Relaxed structures: amorphous Zr53Bi47 oxide

A learned potential made each cell by melting and quenching, and DFT then relaxed it at 0 K.

A cell of the glass, with its volume free (Bi16O62Zr19), relaxed in r2SCAN+rVV10:
97
Lattice="11.4448 0 0 0 11.4448 0 0 0 11.4448" pbc="T T T"
O 4.536 4.068 0.028
O 6.833 5.668 0.277
Bi 2.569 8.732 0.284
O 3.595 1.105 0.392
O 0.429 1.899 0.486
O 9.042 1.718 0.568
O 10.897 4.109 0.561
Zr 10.805 6.122 0.688
O 9.447 9.655 0.769
Zr 1.712 0.41 0.944
Bi 7.642 3.465 1.017
Bi 7.738 8.282 0.991
O 6.739 10.383 0.969
O 0.589 7.828 1.1
O 2.298 4.208 1.174
Bi 4.994 5.84 1.235
Zr 3.863 2.704 1.536
O 8.884 4.969 1.833
O 11.341 11.059 1.918
O 9.618 7.455 2.004
Zr 0.612 3.384 2.115
Zr 10.919 9.123 2.257
O 2.47 10.449 2.313
Bi 9.355 0.617 2.396
O 2.17 1.92 2.501
O 5.318 1.556 2.645
O 0.172 5.492 2.625
O 5.004 4.149 2.733
Bi 5.411 10.866 2.669
Bi 1.993 6.656 2.996
O 7.228 7.522 3.086
O 10.732 2.065 3.261
O 7.993 2.382 3.427
Zr 8.943 6.074 3.467
O 0.914 8.412 3.656
O 7.139 10.779 3.806
O 3.686 8.231 3.971
O 9.92 9.475 4.014
O 1.258 3.653 4.188
Zr 2.537 9.795 4.209
Bi 6.064 2.97 4.316
O 9.786 4.397 4.364
O 7.286 5.346 4.604
Bi 5.709 6.9 4.675
Bi 1.121 1.59 4.782
O 10.397 6.786 4.824
O 3.747 11.299 4.918
O 1.741 6.217 5.035
Zr 9.299 2.549 5.087
Zr 8.417 10.337 5.29
O 9.414 0.559 5.359
Zr 0.057 4.953 5.372
Zr 11.107 8.555 5.581
O 1.102 10.054 5.66
O 11.184 2.763 6.116
O 7.854 3.291 6.18
O 4.398 5.188 6.19
O 5.064 2.153 6.402
O 6.963 7.258 6.362
Zr 8.044 5.317 6.649
O 9.466 9.029 6.648
O 7.102 10.174 6.733
O 2.164 1.698 6.835
Bi 3.949 0.475 6.895
O 10.021 5.141 6.883
Zr 2.722 6.321 6.862
O 1.188 4.881 7.212
O 0.819 7.743 7.199
O 3.686 7.975 7.288
Bi 4.806 3.901 7.864
Zr 7.422 8.605 7.928
Zr 0.808 2.873 8.081
O 6.82 4.719 8.192
O 8.609 6.699 8.259
Bi 1.243 9.565 8.46
O 5.542 9.413 8.566
O 3.551 5.725 8.735
Bi 10.887 6.243 8.695
O 11.206 1.514 9.17
O 10.911 4.055 9.188
Zr 4.418 7.76 9.223
O 2.321 3.329 9.339
O 6.36 7.162 9.409
O 10.863 8.989 9.384
O 2.363 8.248 9.631
O 7.943 9.725 9.74
Zr 7.711 5.678 9.867
Bi 9.852 10.559 10.305
Bi 5.945 10.679 10.322
O 8.434 3.756 10.471
Zr 10.383 2.711 10.63
Zr 2.607 4.89 10.576
O 0.896 5.906 10.694
O 9.423 6.505 10.718
O 1.519 10.485 10.897
O 4.683 9.134 10.97
O 3.716 6.644 11.103

A cell of the glass, with its volume free (Bi18O65Zr19), relaxed in r2SCAN+rVV10:
102
Lattice="11.3336 0 0 0 11.3336 0 0 0 11.3336" pbc="T T T"
Zr 5.701 4.735 0.002
O 8.852 8.683 0.032
Zr 10.72 3.975 0.319
O 10.019 5.996 0.253
Bi 7.903 1.892 0.357
O 10.305 11.122 0.391
Zr 4.312 8.234 0.628
O 0.466 8.434 0.56
O 7.186 10.961 0.749
O 2.729 6.862 0.806
O 2.195 0.345 0.873
Zr 0.275 1.041 1.292
Zr 0.724 6.541 1.447
Bi 3.477 2.515 1.5
O 5.533 3.178 1.522
Zr 10.238 9.428 1.526
O 10.175 2.462 1.739
O 6.036 5.653 1.801
Bi 7.929 6.978 1.789
O 6.079 8.352 1.815
O 8.214 4.162 2.063
O 11.245 4.714 2.239
O 3.512 9.177 2.271
O 10.441 7.51 2.446
Bi 6.733 10.229 2.643
O 0.407 10.546 2.588
O 8.584 9.241 2.729
Zr 2.605 10.836 2.713
O 4.239 0.896 2.752
O 3.066 4.232 2.901
O 1.529 1.7 2.998
Zr 6.528 4.027 3.157
Zr 9.733 3.893 3.456
O 1.3 6.717 3.454
O 6.645 1.926 3.758
O 8.477 6.407 3.796
Bi 3.41 6.467 3.818
Bi 1.7 3.446 4.276
Zr 10.601 7.044 4.422
O 9.968 2.211 4.498
O 5.667 5.279 4.6
Zr 4.973 1.103 4.721
O 3.354 10.808 4.704
O 8 3.98 4.765
Bi 10.789 11.226 4.791
O 8.636 11.296 4.772
O 10.72 5.055 4.873
O 10.844 9.022 5.002
O 3.519 2.507 5.15
O 6.007 10.702 5.288
Zr 8.114 1.989 5.461
Zr 7.252 6.393 5.51
O 3.122 7.945 5.466
O 2.848 5.311 5.652
O 6.132 8.067 5.816
Zr 4.414 9.433 5.944
O 9.12 7.197 6.101
O 6.06 2.194 6.182
Bi 7.682 10.095 6.489
Bi 4.532 4.088 6.592
O 0.518 6.976 6.617
Bi 2.246 0.944 6.879
O 10.959 11.2 6.986
O 4.164 11.196 7.121
O 8.099 0.762 7.185
O 9.461 2.904 7.206
Bi 10.416 8.527 7.212
Bi 11.295 4.682 7.26
O 6.86 5.574 7.29
Zr 2.574 6.931 7.271
O 3.52 2.485 7.849
O 3.983 8.654 7.788
O 0.832 2.335 8.192
O 4.145 5.883 8.156
O 1.771 5.18 8.394
O 6.309 10.465 8.385
Bi 10.214 1.286 8.452
Bi 6.189 1.377 8.522
O 9.736 5.473 8.63
Bi 8.061 4.118 8.703
Bi 5.904 7.156 8.718
O 8.153 8.483 8.881
O 2.26 11.323 8.873
O 2.129 7.587 9.221
Zr 4.233 10.315 9.192
O 10.873 7.846 9.298
Bi 2.519 2.054 9.776
O 7.917 0.646 9.87
O 4.67 0.74 10.015
Zr 9.262 7.042 10.029
O 7.304 5.837 10.14
Bi 1.112 9.304 10.07
Zr 2.72 5.778 10.179
Zr 7.494 9.961 10.28
O 6.578 3.135 10.418
O 9.3 3.184 10.395
O 5.658 9.117 10.453
O 4.767 6.574 10.645
O 3.833 4.126 10.77
O 3.197 9.45 10.768
O 0.635 2.409 11.162
O 1.078 5.13 11.189

A cell of the glass, with its volume free (Bi18O65Zr19), relaxed in r2SCAN+rVV10:
102
Lattice="11.7564 0 0 0 11.7564 0 0 0 11.7564" pbc="T T T"
Zr 3.199 9.788 0.025
O 10.713 9.984 0.095
O 5.075 10.552 0.219
Zr 4.464 6.119 0.262
Bi 11.158 7.94 0.39
O 10.012 0.596 0.498
O 5.179 1.524 0.725
O 3.893 7.99 0.707
O 1.445 8.938 0.844
Zr 8.786 10.366 0.809
O 9.861 5.975 1.297
Bi 7.677 7.17 1.349
O 7.081 3.899 1.395
O 7.158 11.67 1.4
O 2.852 5.808 1.461
O 0.68 0.289 1.644
Zr 9.275 3.966 1.748
O 7.216 9.244 1.756
Zr 6.788 1.833 1.995
O 5.576 6.09 2.009
O 8.785 2.085 2.341
Zr 2.403 7.732 2.277
O 3.605 9.956 2.276
O 10.593 8.292 2.384
Zr 5.654 10.449 2.389
O 11.089 3.842 2.637
Bi 1.487 4.374 2.619
O 0.768 6.397 2.627
Bi 10.691 0.967 2.804
O 9.719 10.79 2.796
O 5.357 0.528 3.301
Zr 6.374 4.869 3.341
Bi 2.139 11.3 3.333
O 8.417 5.091 3.356
Bi 10.371 6.346 3.452
O 1.232 9.157 3.682
O 6.548 2.805 3.78
O 3.169 7.405 4.147
Zr 10.726 9.487 4.188
O 2.925 1.821 4.257
O 4.58 4.241 4.27
O 9.078 8.108 4.339
O 6.015 9.661 4.335
O 0.05 11.289 4.549
Zr 4.874 2.094 4.724
O 1.759 4.529 4.763
O 6.188 6.419 4.756
O 3.109 10.52 5.126
Bi 4.101 6.055 5.483
Bi 7.274 8.173 5.5
O 0.204 1.985 5.622
Zr 2.084 8.721 5.62
O 11.714 8.08 5.69
Zr 1.966 2.776 5.815
Zr 4.934 10.548 5.964
O 5.645 0.765 6.125
O 10.039 10.084 6.14
O 4.117 8.552 6.431
Bi 0.351 5.725 6.517
Bi 11.499 0.081 6.599
O 3.944 2.651 6.633
O 2.089 6.884 6.718
O 6.423 9.77 7.115
O 1.336 10.127 7.115
O 1.519 4.079 7.459
Bi 11.012 8.742 7.795
O 3.968 11.302 7.771
O 1.639 1.216 7.925
Zr 4.934 1.39 8.07
O 6.326 6.766 8.309
O 11.333 6.552 8.366
O 8.917 8.404 8.375
Bi 7.899 10.502 8.524
Bi 3.807 4.723 8.643
Bi 4.785 8.305 8.62
O 10.801 3.55 8.785
O 6.544 0.517 8.948
O 5.447 3.304 8.934
Zr 2.173 11.025 8.882
Zr 0.866 2.72 8.992
O 0.222 10.884 9.46
Zr 7.674 7.373 9.643
O 8.71 5.644 9.695
O 6.594 9.247 9.715
O 2.979 9.401 9.805
O 2.467 3.549 9.921
O 4.25 1.072 10.045
O 3.968 6.376 9.991
Bi 10.658 5.204 10.086
Bi 9.425 1.694 10.523
O 0.113 1.724 10.6
Bi 6.73 3.998 10.789
O 8.089 11.13 10.798
Zr 6.14 0.242 11.021
O 2.226 11.531 11.123
O 7.367 1.94 11.345
O 6.517 6.577 11.316
O 9.582 3.598 11.486
O 4.658 4.06 11.529
Zr 0.181 11.586 11.457
Bi 3.375 2.252 11.608
O 8.826 8.282 11.577

A cell of the glass, with its volume free (Bi18O65Zr19), relaxed in r2SCAN+rVV10:
102
Lattice="11.6887 0 0 0 11.6887 0 0 0 11.6887" pbc="T T T"
O 1.355 10.432 0.021
O 4.269 1.437 0.238
O 4.289 4.438 0.247
Zr 2.339 0.583 0.252
O 0.185 7.973 0.293
Bi 10.188 11.094 0.478
O 8.451 9.459 0.75
O 11.667 4.126 0.923
O 6.716 0.293 1.06
O 0.177 0.928 1.134
Bi 7.964 2.03 1.091
O 1.746 6.031 1.082
Zr 3.751 6.31 1.24
O 7.513 6.793 1.342
O 2.257 2.358 1.68
Zr 4.239 2.932 1.662
O 5.983 9.016 1.846
Bi 9.607 7.856 1.873
Bi 1.431 9.412 1.89
O 9.089 0.133 2.107
O 3.359 8.178 2.081
O 10.896 9.961 2.197
O 6.162 3.756 2.299
O 2.467 11.484 2.299
Zr 7.211 10.578 2.482
O 3.269 4.528 2.687
Zr 1.11 4.736 2.659
O 4.978 6.381 2.825
O 11.158 5.966 2.976
Zr 0.963 1.377 3.149
Zr 6.984 5.889 3.206
O 4.728 1.746 3.297
O 8.56 9.255 3.48
O 8.397 4.21 3.578
Zr 4.785 8.551 3.592
O 0.364 3.207 3.654
O 5.502 10.561 3.66
O 8.759 6.73 4.008
Zr 9.996 10.814 3.995
Zr 3.893 0.032 4.187
O 7.825 0.094 4.219
O 11.063 0.756 4.164
Bi 6.603 2.862 4.246
O 6.485 7.582 4.339
O 1.759 5.675 4.408
Zr 3.762 5.275 4.534
O 3.221 9.739 4.491
Bi 10.082 5.173 4.566
O 5.962 4.885 4.747
O 2.139 0.953 4.793
Bi 1.708 7.999 4.819
O 11.545 9.676 4.802
O 3.821 7.228 5.104
Zr 8.076 8.292 5.458
O 4.878 0.707 5.905
O 3.835 3.845 5.918
O 9.17 10.233 5.914
O 6.594 9.506 6.168
O 9.977 7.588 6.302
Bi 7.195 11.479 6.25
Bi 0.871 0.725 6.706
O 1.323 7.893 6.885
Bi 10.961 9.365 6.932
O 6.273 3.405 7.016
O 7.596 6.843 7.005
Bi 5.782 5.637 7.094
Zr 4.399 2.323 7.157
O 2.477 1.775 7.585
O 1.262 4.766 7.637
O 8.717 2.141 7.841
Bi 10.259 3.631 8.044
O 1.491 10.79 8
O 0.024 2.104 8.248
Zr 1.866 6.539 8.335
O 3.902 6.404 8.397
Bi 9.246 6.912 8.521
O 5.669 1.391 8.632
Bi 3.321 10.051 8.625
Zr 7.163 2.896 8.843
O 9.625 8.914 8.826
Zr 1.727 3.308 8.947
O 3.791 3.476 8.918
O 6.178 4.815 9.22
O 8.746 4.159 9.526
O 0.116 6.915 9.453
O 2.28 8.461 9.556
O 11.503 4.007 9.984
Zr 4.333 5.168 10.018
O 2.16 5.252 10.132
O 7.737 6.955 10.219
Bi 0.283 9.075 10.15
O 3.469 11.313 10.327
Bi 5.637 0.41 10.65
O 1.499 1.941 10.643
O 6.877 2.264 10.867
Bi 8.097 5.216 11.335
Zr 0.284 5.852 11.287
O 4.805 6.893 11.308
O 9.625 1.669 11.414
Zr 11.435 2.555 11.495
O 9.98 6.093 11.649
Bi 6.601 8.361 11.557
